Relaxed structures: Tl(0001) on SnO(001) (litharge structure)

The metal film is strained to fit the substrate, and the learned potential PET-MAD placed it. DFT then relaxed the substrate's upper half and the film's two nearest planes, with the rest of the film rigid.

The strained film alone (60 Tl atoms), relaxed in r2SCAN+rVV10:
60
Lattice="3.7928 11.3785 0 -11.3785 3.7928 0 0 0 30.5593" pbc="T T F"
Tl -7.643 13.709 15.509
Tl 0.184 1.852 15.568
Tl -8.371 3.916 15.841
Tl 0.42 5.146 15.798
Tl -2.334 6.934 15.841
Tl -7.907 10.431 15.762
Tl -2.597 3.614 15.901
Tl -5.093 8.709 15.936
Tl -2.057 10.23 15.893
Tl -4.828 12.016 15.87
Tl -8.175 7.178 16.041
Tl 0.986 11.694 16.026
Tl -5.61 2.125 16.216
Tl -5.353 5.421 16.157
Tl 0.718 8.425 16.169
Tl -10.3 3.715 18.534
Tl -6.723 11.818 18.676
Tl -1.601 1.764 18.827
Tl -1.362 5.063 18.787
Tl -10.058 6.975 18.821
Tl 1.657 6.47 18.917
Tl -1.13 8.326 18.939
Tl -6.944 8.557 18.918
Tl -3.904 10.134 18.901
Tl -4.377 3.555 19.026
Tl -7.272 5.266 19.001
Tl -4.146 6.851 18.962
Tl 1.973 9.825 18.982
Tl -0.849 11.609 18.979
Tl -3.734 13.387 19.006
Tl 0.251 1.82 21.777
Tl -5.565 2.073 21.777
Tl -2.53 3.59 21.777
Tl -8.346 3.843 21.777
Tl 0.504 5.107 21.777
Tl -5.312 5.36 21.777
Tl -2.278 6.877 21.777
Tl -8.093 7.13 21.777
Tl 0.757 8.394 21.777
Tl -5.059 8.647 21.777
Tl -2.025 10.164 21.777
Tl -7.84 10.417 21.777
Tl 1.01 11.681 21.777
Tl -4.806 11.934 21.777
Tl -7.587 13.704 21.777
Tl -1.688 1.904 24.536
Tl -4.469 3.674 24.536
Tl -10.285 3.927 24.536
Tl -1.435 5.191 24.536
Tl -7.25 5.444 24.536
Tl 1.6 6.709 24.536
Tl -4.216 6.961 24.536
Tl -10.032 7.214 24.536
Tl -1.182 8.479 24.536
Tl -6.997 8.731 24.536
Tl 1.852 9.996 24.536
Tl -3.963 10.249 24.536
Tl -0.929 11.766 24.536
Tl -6.745 12.019 24.536
Tl -3.71 13.536 24.536

The substrate's slab alone (40 O and 40 Sn atoms), relaxed in r2SCAN+rVV10:
80
Lattice="3.7928 11.3785 0 -11.3785 3.7928 0 0 0 30.5593" pbc="T T F"
Sn -3.793 1.896 5.5
Sn 0 1.896 5.5
Sn -7.586 5.689 5.5
Sn -3.793 5.689 5.5
Sn 0 5.689 5.5
Sn -7.586 9.482 5.5
Sn -3.793 9.482 5.5
Sn 0 9.482 5.5
Sn -7.586 13.274 5.5
Sn -3.793 13.274 5.5
O 0 0 6.658
O -5.689 1.896 6.658
O -1.896 1.896 6.658
O -7.586 3.792 6.658
O -3.793 3.792 6.658
O 0 3.792 6.658
O -9.482 5.689 6.658
O -5.689 5.689 6.658
O -1.896 5.689 6.658
O 1.896 5.689 6.658
O -7.586 7.585 6.658
O -3.793 7.585 6.658
O 0 7.585 6.658
O -5.689 9.482 6.658
O -1.896 9.482 6.658
O 1.896 9.482 6.658
O -7.586 11.378 6.658
O -3.793 11.378 6.658
O 0 11.378 6.658
O -5.689 13.275 6.658
Sn -9.482 3.793 7.811
Sn -5.689 3.793 7.811
Sn -1.896 3.793 7.811
Sn -9.482 7.586 7.811
Sn -5.689 7.586 7.811
Sn -1.896 7.586 7.811
Sn 1.897 7.586 7.811
Sn -5.689 11.379 7.811
Sn -1.896 11.379 7.811
Sn 1.897 11.379 7.811
Sn -3.793 1.896 10.278
Sn 0 1.896 10.278
Sn -7.586 5.689 10.278
Sn -3.793 5.689 10.278
Sn 0 5.689 10.278
Sn -7.586 9.482 10.278
Sn -3.793 9.482 10.278
Sn 0 9.482 10.278
Sn -7.586 13.275 10.278
Sn -3.793 13.275 10.278
O 0 -0.001 11.431
O -5.689 1.896 11.431
O -1.897 1.896 11.431
O -7.586 3.792 11.431
O -3.793 3.792 11.431
O 0 3.792 11.431
O -9.482 5.689 11.431
O -5.689 5.689 11.431
O -1.897 5.689 11.431
O 1.896 5.689 11.431
O -7.586 7.585 11.431
O -3.793 7.585 11.431
O 0 7.585 11.431
O -5.689 9.482 11.431
O -1.897 9.482 11.431
O 1.896 9.482 11.431
O -7.586 11.378 11.431
O -3.793 11.378 11.431
O 0 11.378 11.431
O -5.689 13.274 11.431
Sn -9.482 3.792 12.588
Sn -5.69 3.792 12.588
Sn -1.897 3.792 12.588
Sn -9.482 7.585 12.588
Sn -5.69 7.585 12.588
Sn -1.897 7.585 12.588
Sn 1.896 7.585 12.588
Sn -5.69 11.378 12.588
Sn -1.897 11.378 12.588
Sn 1.896 11.378 12.588

The strained film alone (60 Tl atoms), relaxed in r2SCAN+rVV10:
60
Lattice="3.7928 11.3785 0 -11.3785 3.7928 0 0 0 30.5593" pbc="T T F"
Tl 0.229 1.844 14.427
Tl -5.587 2.097 14.427
Tl -2.553 3.614 14.427
Tl -8.369 3.867 14.427
Tl 0.481 5.131 14.427
Tl -5.334 5.384 14.427
Tl -2.3 6.901 14.427
Tl -8.116 7.154 14.427
Tl 0.734 8.418 14.427
Tl -5.081 8.671 14.427
Tl -2.047 10.188 14.427
Tl -7.863 10.441 14.427
Tl 0.987 11.706 14.427
Tl -4.829 11.958 14.427
Tl -7.61 13.728 14.427
Tl -1.671 1.861 17.386
Tl -4.453 3.631 17.386
Tl -10.268 3.884 17.386
Tl -1.418 5.148 17.386
Tl -7.234 5.401 17.386
Tl 1.616 6.665 17.386
Tl -4.2 6.918 17.386
Tl -10.016 7.171 17.386
Tl -1.166 8.435 17.386
Tl -6.981 8.688 17.386
Tl 1.869 9.952 17.386
Tl -3.947 10.205 17.386
Tl -0.913 11.722 17.386
Tl -6.728 11.975 17.386
Tl -3.694 13.492 17.386
Tl 0.231 1.845 20.303
Tl -5.584 2.098 20.303
Tl -2.55 3.615 20.303
Tl -8.366 3.868 20.303
Tl 0.484 5.133 20.303
Tl -5.331 5.385 20.303
Tl -2.297 6.903 20.303
Tl -8.113 7.155 20.303
Tl 0.737 8.42 20.303
Tl -5.079 8.673 20.303
Tl -2.044 10.19 20.303
Tl -7.86 10.443 20.303
Tl 0.99 11.707 20.303
Tl -4.826 11.96 20.303
Tl -7.607 13.73 20.303
Tl -1.707 1.93 23.062
Tl -4.489 3.7 23.062
Tl -10.304 3.953 23.062
Tl -1.454 5.217 23.062
Tl -7.27 5.47 23.062
Tl 1.58 6.734 23.062
Tl -4.236 6.987 23.062
Tl -10.051 7.24 23.062
Tl -1.201 8.504 23.062
Tl -7.017 8.757 23.062
Tl 1.833 10.021 23.062
Tl -3.983 10.274 23.062
Tl -0.949 11.791 23.062
Tl -6.764 12.044 23.062
Tl -3.73 13.561 23.062
